Relaxed point defects in Al5Ga3Sb8 (P-4)

Each is one defect in a periodic cell, named by the atoms that it adds and removes. Nearby atoms may have rearranged, and its site needn't be the most stable one. Unless it was free, the lattice is the bulk crystal's, which may come from another functional.

One interstitial H atom (Al20Ga12HSb32, charge +1), loosely relaxed in r2SCAN+rVV10:
65
Lattice="-12.2949 0 0 0 -12.2949 0 -6.1475 -6.1475 12.2427" pbc="T T T"
Al -6.121 -12.295 0.004
Al -3.063 -9.208 0.004
Al -12.262 -6.154 0.004
Al -9.176 -3.094 0.002
Al -3.048 -3.08 0.006
Al -12.276 -0.012 0.012
Sb -10.745 -10.754 1.531
Sb -4.592 -10.752 1.537
Sb -7.66 -7.695 1.513
Sb -1.521 -7.68 1.527
Sb -10.741 -4.603 1.537
Sb -4.598 -4.611 1.535
Sb -7.635 -1.564 1.523
Sb -1.511 -1.551 1.542
Al -9.203 -12.334 3.027
Ga -12.311 -9.238 3.028
Ga -6.123 -9.203 3.034
Al -9.181 -6.15 3.044
Al -3.055 -12.301 3.067
Al -3.054 -6.149 3.067
Ga -12.274 -3.082 3.064
Ga -6.12 -3.086 3.065
Sb -7.613 -10.808 4.532
Sb -10.79 -7.667 4.535
Sb -4.59 -13.853 4.589
Sb -10.742 -13.848 4.584
Sb -13.811 -10.752 4.592
Sb -4.59 -7.71 4.587
Sb -13.806 -4.603 4.589
Sb -7.666 -4.6 4.59
Ga -9.458 -9.5 5.83
Ga -15.323 -15.356 6.107
Al -12.288 -12.317 6.115
Al -6.117 -12.325 6.139
Ga -15.346 -9.228 6.11
Al -12.292 -6.151 6.135
Al -6.038 -6.068 6.085
Ga -9.202 -3.071 6.103
H -8.394 -8.442 6.767
Sb -7.675 -13.854 7.644
Sb -13.816 -13.842 7.647
Sb -4.556 -10.778 7.636
Sb -13.836 -7.69 7.643
Sb -10.73 -4.602 7.628
Sb -10.757 -10.798 7.682
Sb -4.531 -4.575 7.662
Sb -7.431 -7.458 7.898
Al -12.27 -15.374 9.177
Al -6.119 -15.37 9.183
Ga -15.332 -12.311 9.169
Ga -9.172 -12.316 9.169
Al -12.289 -9.208 9.18
Ga -15.329 -6.144 9.176
Ga -9.26 -6.076 9.238
Al -6.034 -9.293 9.257
Sb -13.803 -16.919 10.707
Sb -7.659 -16.897 10.733
Sb -16.875 -13.821 10.7
Sb -10.729 -13.82 10.692
Sb -13.809 -10.779 10.696
Sb -7.672 -10.781 10.716
Sb -16.841 -7.663 10.733
Sb -10.734 -7.686 10.712
Al -15.349 -15.38 12.227
Al -12.266 -12.299 12.235

One interstitial H atom (Al20Ga12HSb32, charge -1), loosely relaxed in r2SCAN+rVV10:
65
Lattice="-12.2949 0 0 0 -12.2949 0 -6.1475 -6.1475 12.2427" pbc="T T T"
Al -3.114 -9.221 0.01
Al -6.181 -6.145 0.003
Al -3.079 -3.125 0.009
Al -8.966 -9.628 0.407
H -8.161 -10.743 1.545
Sb -4.673 -10.732 1.549
Sb -1.578 -7.644 1.516
Sb -10.811 -4.593 1.543
Sb -7.667 -1.57 1.478
Sb -11.063 -10.751 1.561
Sb -7.664 -7.652 1.607
Sb -4.672 -4.596 1.552
Sb -1.581 -1.572 1.556
Al -9 -11.927 2.713
Al -3.107 -12.274 3.059
Ga -12.43 -9.156 3.124
Ga -6.104 -9.136 3.134
Al -9.248 -6.112 3.078
Al -3.061 -6.08 3.07
Ga -6.193 -3.057 3.086
Ga -12.231 -2.979 3.111
Sb -10.595 -13.678 4.455
Sb -4.64 -13.827 4.599
Sb -13.876 -10.751 4.637
Sb -7.651 -10.673 4.628
Sb -10.789 -7.683 4.596
Sb -4.54 -7.645 4.641
Sb -7.715 -4.578 4.625
Sb -13.806 -4.538 4.593
Ga -3.085 -15.351 6.125
Ga -9.27 -15.293 6.093
Al -12.243 -12.325 6.061
Al -6.177 -12.29 6.145
Ga -9.243 -9.201 6.132
Al -12.326 -6.135 6.126
Al -6.146 -6.124 6.124
Ga -15.391 -9.246 6.186
Sb -13.847 -13.799 7.623
Sb -10.763 -10.758 7.644
Sb -7.702 -7.665 7.644
Sb -10.775 -4.574 7.62
Sb -7.691 -13.845 7.684
Sb -4.63 -10.784 7.701
Sb -13.852 -7.69 7.668
Sb -4.623 -4.577 7.664
Ga -9.234 -6.107 9.132
Al -12.325 -15.351 9.164
Ga -15.412 -12.359 9.23
Ga -9.226 -12.288 9.168
Al -12.291 -9.222 9.193
Al -6.18 -9.222 9.195
Ga -15.395 -6.145 9.158
Al -6.089 -15.311 9.268
Sb -13.811 -16.964 10.666
Sb -7.731 -16.885 10.683
Sb -10.779 -13.811 10.701
Sb -13.859 -10.768 10.695
Sb -7.674 -10.81 10.727
Sb -16.928 -7.663 10.71
Sb -10.694 -7.692 10.682
Sb -16.712 -13.988 10.879
Al -18.372 -12.37 12.205
Al -15.398 -9.24 12.236
Al -12.265 -6.186 12.201
Al -6.273 -6.189 12.208

One interstitial H atom (Al20Ga12HSb32, atomic moments summing to 0.5 μB), loosely relaxed in r2SCAN+rVV10:
65
Lattice="-12.2949 0 0 0 -12.2949 0 -6.1475 -6.1475 12.2427" pbc="T T T"
Al -3.064 -9.187 0.033
Al -9.149 -3.111 0.017
Sb -10.751 -10.755 1.524
Sb -4.599 -10.758 1.533
Sb -7.661 -7.696 1.513
Sb -1.517 -7.658 1.535
Sb -10.74 -4.617 1.528
Sb -4.6 -4.606 1.531
Sb -7.624 -1.571 1.521
Sb -1.51 -1.551 1.532
Al -9.203 -12.342 3.01
Ga -12.304 -9.227 3.029
Ga -6.147 -9.234 3.039
Al -3.059 -12.308 3.065
Al -9.201 -6.17 3.056
Al -3.056 -6.142 3.072
Ga -12.276 -3.093 3.052
Ga -6.114 -3.077 3.077
Sb -7.651 -10.823 4.519
Sb -10.775 -7.713 4.548
Sb -10.746 -13.854 4.57
Sb -4.571 -13.863 4.608
Sb -13.815 -10.75 4.579
Sb -4.605 -7.715 4.571
Sb -13.802 -4.606 4.594
Sb -7.67 -4.604 4.58
Ga -9.369 -9.443 5.937
Ga -15.308 -15.371 6.137
Al -12.299 -12.325 6.101
Al -6.124 -12.311 6.112
Ga -15.35 -9.222 6.103
Al -12.272 -6.169 6.113
Al -6.048 -6.072 6.081
Ga -9.203 -3.072 6.101
H -8.436 -8.537 6.888
Sb -13.821 -13.831 7.645
Sb -7.678 -13.842 7.636
Sb -10.784 -10.823 7.645
Sb -4.582 -10.756 7.631
Sb -13.833 -7.688 7.639
Sb -10.727 -4.61 7.627
Sb -4.542 -4.583 7.651
Sb -7.338 -7.337 7.973
Al -12.271 -15.37 9.166
Al -6.132 -15.377 9.174
Ga -15.351 -12.299 9.153
Ga -9.198 -12.308 9.155
Al -12.28 -9.228 9.154
Ga -15.344 -6.154 9.175
Ga -9.232 -6.056 9.247
Al -6.035 -9.237 9.257
Sb -13.806 -16.918 10.694
Sb -16.88 -13.825 10.688
Sb -10.728 -13.827 10.693
Sb -13.808 -10.785 10.682
Sb -7.673 -10.769 10.687
Sb -10.729 -7.687 10.686
Sb -7.672 -16.864 10.762
Sb -16.812 -7.682 10.766
Al -15.351 -15.379 12.222
Al -18.421 -12.296 12.226
Al -12.267 -12.3 12.229
Al -9.197 -9.227 12.234
Al -18.422 -6.157 12.238
Al -12.266 -6.155 12.229
